Relaxed surfaces of Sc12Ni6In (Im-3)

Miller indices refer to the conventional cell with roughly a = 9.1 Å. A slab's termination, or an adsorbate's site, needn't be the most stable one. Unless it was free, the lattice is the bulk crystal's, which may come from another functional.

A (312) slab (5 In, 30 Ni and 60 Sc atoms, net moment 3.5 μB), relaxed in r2SCAN with the first 33 atoms held:
95
Lattice="7.8106 0 0 2.6035 19.4831 0 0 0 26.6313" pbc="T T F"
Sc 2.039 3.424 11.291
Sc 7.875 17.118 11.297
Sc 5.271 8.01 11.434
Ni 4.538 11.113 11.365
Sc 7.246 10.688 11.629
In 2.604 15.308 11.95
Sc 3.168 0.446 12.271
Ni 5.876 0.02 12.536
Sc 5.143 3.123 12.467
Sc 8.375 7.709 12.609
Sc 5.143 13.498 12.603
Ni 3.273 8.151 12.845
Ni 5.876 5.746 12.88
Sc 2.039 12.33 12.93
Sc 7.875 1.313 13.119
Sc 5.143 16.779 13.191
Sc 3.168 5.762 13.381
Ni 7.141 12.346 13.431
Ni 1.934 9.94 13.465
Sc 7.875 4.593 13.708
Sc 4.643 10.382 13.702
Sc 7.875 14.969 13.844
Ni 7.141 18.072 13.775
Sc 9.85 17.646 14.04
In 2.604 2.783 14.36
Sc 5.772 7.404 14.681
Ni 8.48 6.978 14.946
Sc 7.746 10.081 14.877
Sc 5.143 0.973 15.013
Sc 3.168 14.667 15.019
Ni 8.48 12.704 15.29
Ni 5.876 15.109 15.256
Sc 4.643 19.288 15.34
Sc 8.446 5.977 7.656
Ni 3.069 6.028 7.785
Sc 2.641 8.668 7.779
Sc 5.976 13.619 7.848
Sc 10.287 19.07 8.027
Sc 7.053 17.72 8.2
Ni 2.993 11.143 8.266
Ni 8.952 13.629 8.294
Sc 5.235 6.85 8.505
Sc 7.662 2.877 8.588
Sc 8.357 11.343 8.749
Ni 4.288 17.769 8.781
Ni 1.873 4.269 8.938
Ni 7.49 15.419 8.852
Sc 2.207 15.981 8.851
Sc 2.747 1.051 9.003
Sc 5.234 10.228 9.022
Sc 4.559 3.777 9.199
In 7.787 8.356 9.446
Ni 5.944 12.529 9.936
Sc 3.222 12.974 9.914
Sc 5.23 15.7 10.093
Sc 5.732 0.749 10.211
Ni 0.666 1.089 10.226
Sc 2.529 6.528 10.23
Ni 5.933 18.407 10.357
Sc 7.245 5.35 10.555
Sc 7.911 13.82 10.733
Sc 2.548 9.841 10.775
Ni 4.559 5.405 10.961
Sc 3.163 18.26 11.03
Ni 7.149 2.938 11.087
Sc 2.66 8.252 15.536
Sc 5.115 4.259 15.574
Sc 5.78 12.733 15.778
Ni 9.742 19.269 15.893
Sc 2.677 11.556 16.075
Ni 4.585 16.95 16.104
Sc 7.288 17.311 16.104
Sc 7.816 2.37 16.165
Sc 1.98 5.128 16.404
Ni 7.06 5.586 16.385
In 5.239 9.73 16.868
Sc 8.488 14.351 17.132
Sc 7.786 7.866 17.294
Ni 3.393 13.776 17.336
Sc 2.466 17.089 17.275
Ni 5.521 2.503 17.371
Sc 2.952 2.161 17.51
Ni 0.94 0.415 17.58
Sc 4.666 6.735 17.561
Sc 7.793 11.243 17.805
Sc 5.408 15.237 17.806
Ni 4.14 4.394 17.97
Ni 2.22 6.971 18.044
Sc 6.062 0.254 18.212
Sc 6.966 4.348 18.415
Sc 5.28 18.448 18.409
Sc 2.571 9.436 18.529
Ni 2.152 12.074 18.509
Sc 4.592 12.099 18.668
In 7.744 16.877 19.043

A (312) slab (5 In, 30 Ni and 60 Sc atoms, net moment 3.9 μB), relaxed in r2SCAN with the first 50 atoms held:
95
Lattice="7.8106 0 0 2.6035 19.4831 0 0 0 29.2909" pbc="T T F"
Sc 5.772 0.751 11.689
Sc 2.539 6.54 11.683
Ni 0.669 1.193 11.925
Sc 7.246 5.371 12.01
Ni 5.876 18.27 11.959
Sc 7.875 13.838 12.199
Sc 2.539 9.82 12.271
Ni 7.141 2.982 12.545
Ni 4.538 5.388 12.511
Sc 3.168 18.287 12.461
Sc 2.039 3.424 12.781
Sc 7.875 17.118 12.787
Sc 5.271 8.01 12.924
Ni 4.538 11.113 12.855
Sc 7.246 10.688 13.119
In 2.604 15.308 13.44
Sc 3.168 0.446 13.761
Ni 5.876 0.02 14.026
Sc 5.143 3.123 13.957
Sc 8.375 7.709 14.099
Sc 5.143 13.498 14.093
Ni 3.273 8.151 14.336
Ni 5.876 5.746 14.37
Sc 2.039 12.33 14.42
Sc 7.875 1.313 14.61
Sc 5.143 16.779 14.681
Sc 3.168 5.762 14.871
Ni 7.141 12.346 14.921
Ni 1.934 9.94 14.955
Sc 7.875 4.593 15.198
Sc 4.643 10.382 15.192
Sc 7.875 14.969 15.334
Ni 7.141 18.072 15.265
Sc 9.85 17.646 15.53
In 2.604 2.783 15.851
Sc 5.772 7.404 16.171
Ni 8.48 6.978 16.436
Sc 7.746 10.081 16.367
Sc 5.143 0.973 16.504
Sc 3.168 14.667 16.51
Ni 5.876 15.109 16.746
Ni 8.48 12.704 16.78
Sc 4.643 19.288 16.83
Sc 2.668 8.271 17.02
Sc 5.143 4.254 17.092
Sc 5.772 12.72 17.281
Ni 9.745 19.304 17.331
Ni 4.538 16.899 17.366
Sc 2.668 11.551 17.608
Sc 7.246 17.341 17.602
Sc 7.725 15.208 7.686
Ni 9.624 16.662 8.161
Sc 2.636 13.523 8.328
Sc 4.502 16.192 8.444
Sc 5.704 13.295 9.266
Sc 2.563 18.952 9.352
Ni 3.419 11.433 9.649
Ni 8.413 13.7 9.621
Sc 7.279 17.99 9.609
Ni 6.903 15.627 9.946
Sc 7.738 2.74 10.025
Sc 8.507 11.303 10.125
Ni 4.494 17.773 10.208
Sc 9.762 15.908 10.378
Ni 1.97 4.051 10.534
Sc 2.674 1.067 10.554
Sc 5.372 10.116 10.562
Sc 4.573 3.718 10.779
In 7.848 8.355 11.088
Sc 3.198 12.964 11.42
Ni 5.995 12.453 11.468
Sc 5.094 15.614 11.585
Sc 7.914 2.473 17.708
Ni 7.017 5.653 17.818
Sc 2.008 5.134 17.884
In 5.173 9.739 18.206
Sc 8.51 14.38 18.573
Sc 7.658 7.978 18.736
Ni 3.343 13.905 18.716
Sc 2.474 17.076 18.72
Sc 3.249 2.195 18.879
Ni 0.774 0.34 19.055
Sc 4.508 6.785 19.176
Sc 5.322 15.366 19.286
Ni 6.101 2.507 19.352
Sc 5.767 0.107 19.67
Ni 4.568 4.394 19.684
Ni 1.776 6.64 19.672
Sc 7.3 4.812 20.018
Sc 5.335 18.689 20.011
In 7.732 16.682 20.505
Sc 0.667 1.912 20.844
Sc 2.552 4.52 20.999
Ni 3.273 1.672 21.166
Sc 5.318 2.905 21.632

A (310) slab (4 In, 24 Ni and 48 Sc atoms, net moment 6 μB), relaxed in r2SCAN with the first 31 atoms held:
76
Lattice="9.0189 0 0 -4.5095 14.2602 0 0 0 25.9821" pbc="T T F"
Sc 4.509 5.943 10.956
Sc 1.822 1.23 11.187
Sc 7.197 1.23 11.187
Sc 0 10.565 11.349
Sc -1.71 7.706 11.426
Sc 1.71 7.706 11.426
In 4.509 2.852 11.728
Sc -2.799 12.258 12.03
Sc 2.799 12.258 12.03
Sc 4.509 9.399 12.108
Sc 1.822 4.475 12.269
Sc 7.197 4.475 12.269
Sc 0 14.021 12.501
Ni 0 2.485 12.828
Ni 0 6.03 12.787
Ni 3.35 7.13 13.154
Ni 5.669 7.13 13.154
Ni 0 8.23 13.521
Ni 0 11.775 13.48
Sc 0 0.239 13.808
Sc -1.822 9.786 14.039
Sc 1.822 9.786 14.039
Sc 4.509 4.861 14.201
Sc 2.799 2.002 14.278
Sc 6.22 2.002 14.278
In 4.509 11.408 14.58
Sc -1.71 6.554 14.882
Sc 1.71 6.554 14.882
Sc 0 3.695 14.96
Sc -1.822 13.031 15.121
Sc 1.822 13.031 15.121
Ni -1.197 4.72 7.588
Ni 1.197 4.72 7.588
Ni 4.509 8.95 7.821
Ni 4.509 5.198 8.209
Sc 0 11.576 8.338
Sc 0 2.31 8.43
Sc 2.706 6.949 8.351
Sc 6.313 6.949 8.351
Sc -2.965 13.523 8.652
Sc 2.965 13.523 8.652
In 0 8.565 8.857
Sc 2.713 3.761 9.25
Sc 6.306 3.761 9.25
Sc 4.509 0.674 9.359
Sc -2.738 10.129 9.428
Sc 2.738 10.129 9.428
Sc 0 5.498 9.66
Ni 4.509 8.168 9.976
Ni 4.509 11.687 10.115
Ni -1.241 12.774 10.142
Ni 1.241 12.774 10.142
Ni 0 3.192 10.64
Ni 4.509 13.984 10.655
Sc 4.509 8.285 15.389
Ni 4.509 0.244 15.788
Ni 0 11.004 15.777
Ni 1.228 1.499 16.161
Ni 7.791 1.499 16.161
Ni 4.509 2.601 16.169
Ni 4.509 6.035 16.339
Sc 0 8.73 16.584
Sc 2.703 4.108 16.836
Sc 6.316 4.108 16.836
Sc -2.762 10.545 17.024
Sc 2.762 10.545 17.024
Sc 4.509 13.575 16.985
In 0 5.718 17.463
Sc 2.942 0.855 17.691
Sc 6.077 0.855 17.691
Sc 0 12.343 17.71
Ni 4.509 8.967 17.922
Sc 0 2.706 17.985
Sc 2.805 7.109 17.982
Sc 6.214 7.109 17.982
Ni 4.509 5.054 18.48
